Relaxed crystal structures

BaCuP (Pnma), relaxed in r2SCAN:
{"group": "Pnma", "cell": {"a": 10.034, "b": 5.523, "c": 6.44}, "sites": [["Ba", "4c", 0.1708, 0.75, 0.4323], ["Cu", "4a", 0, 0, 0], ["P", "4c", 0.0711, 0.25, 0.2421]]}

Na4Cu2SbP (Amm2), relaxed in r2SCAN:
{"group": "Amm2", "cell": {"a": 5.32, "b": 8.991, "c": 7.331}, "sites": [["Na", "4d", 0, 0.1822, 0.63], ["Na", "4e", 0.5, 0.167, 0.3434], ["Cu", "4c", 0.2441, 0, 0.0206], ["P", "2a", 0, 0, 0.2649], ["Sb", "2b", 0.5, 0, 0.7335]]}

KNaCuP (Pmma), relaxed in r2SCANh:
{"group": "Pmma", "cell": {"a": 5.483, "b": 9.319, "c": 7.19}, "sites": [["Na", "4k", 0.25, 0.1681, 0.6357], ["K", "4k", 0.25, 0.3292, 0.1415], ["Cu", "2a", 0, 0, 0], ["Cu", "2d", 0, 0.5, 0.5], ["P", "2e", 0.25, 0, 0.2502], ["P", "2f", 0.25, 0.5, 0.7385]]}

KNa2Cu3P2 (R-3m), relaxed in r2SCAN:
{"group": "R-3m", "cell": {"a": 5.264, "c": 19.447}, "sites": [["K", "3b", 0, 0, 0.5], ["Na", "6c", 0, 0, 0.09], ["Cu", "9e", 0.5, 0, 0], ["P", "6c", 0, 0, 0.2486]]}

RbNa2Cu3P2 (R-3m), relaxed in r2SCAN:
{"group": "R-3m", "cell": {"a": 5.316, "c": 19.884}, "sites": [["Rb", "3b", 0, 0, 0.5], ["Na", "6c", 0, 0, 0.0874], ["Cu", "9e", 0.5, 0, 0], ["P", "6c", 0, 0, 0.2512]]}

Na7Cu3HgP4 (P1), relaxed in r2SCAN:
{"group": "P1", "cell": {"a": 5.655, "b": 5.517, "c": 10.565, "alpha": 90.09, "beta": 90.95, "gamma": 77.67}, "sites": [["Hg", "1a", 0, 0, 0], ["Cu", "1a", -0.028, 0.0054, 0.2601], ["Cu", "1a", -0.0078, 0.0273, 0.5], ["Cu", "1a", 0.0131, 0.0178, 0.7373], ["P", "1a", 0.7004, 0.242, 0.133], ["P", "1a", 0.2486, 0.7643, 0.3819], ["P", "1a", 0.7416, 0.2848, 0.6254], ["P", "1a", 0.2815, 0.7512, 0.854], ["Na", "1a", 0.477, 0.7675, 0.1309], ["Na", "1a", 0.8253, 0.5389, 0.363], ["Na", "1a", 0.4263, 0.2175, 0.3565], ["Na", "1a", 0.5392, 0.8408, 0.6122], ["Na", "1a", 0.1888, 0.483, 0.6163], ["Na", "1a", 0.8293, 0.5452, 0.8706], ["Na", "1a", 0.4551, 0.2126, 0.883]]}

KNa2Cu2AgP2 (C2/m), relaxed in r2SCANh:
{"group": "C2/m", "cell": {"a": 9.533, "b": 5.335, "c": 7.146, "beta": 114.28}, "sites": [["K", "2d", 0, 0.5, 0.5], ["Na", "4i", 0.1006, 0, 0.2789], ["Cu", "4e", 0.25, 0.25, 0], ["Ag", "2b", 0, 0.5, 0], ["P", "4i", 0.768, 0, 0.26]]}

KNa2Cu2AgP2 (C2/m), relaxed in r2SCAN:
{"group": "C2/m", "cell": {"a": 9.489, "b": 5.312, "c": 7.151, "beta": 114.08}, "sites": [["K", "2d", 0, 0.5, 0.5], ["Na", "4i", 0.0994, 0, 0.2763], ["Cu", "4e", 0.25, 0.25, 0], ["Ag", "2b", 0, 0.5, 0], ["P", "4i", 0.7688, 0, 0.261]]}

KNa2Cu2AgP2 (P2/c), relaxed in r2SCAN:
{"group": "P2/c", "cell": {"a": 7.256, "b": 5.467, "c": 9.235, "beta": 115.88}, "sites": [["Ag", "2a", 0, 0, 0], ["Cu", "2c", 0, 0.5, 0], ["Cu", "2e", 0, 0.7239, 0.25], ["K", "2f", 0.5, 0.7508, 0.25], ["Na", "4g", 0.2762, 0.7533, 0.8381], ["P", "4g", 0.2608, 0.279, 0.9969]]}

KNa2Cu2AgP2 (P-3m1), relaxed in r2SCAN:
{"group": "P-3m1", "cell": {"a": 5.44, "c": 19.494}, "sites": [["Ag", "3e", 0.5, 0, 0], ["Cu", "6i", 0.1667, 0.8333, 0.3379], ["K", "1b", 0, 0, 0.5], ["K", "2d", "1/3", "2/3", 0.1752], ["Na", "2c", 0, 0, 0.1008], ["Na", "2d", "1/3", "2/3", 0.7492], ["Na", "2d", "1/3", "2/3", 0.5742], ["P", "2d", "1/3", "2/3", 0.9022], ["P", "2c", 0, 0, 0.2562], ["P", "2d", "1/3", "2/3", 0.4196]]}
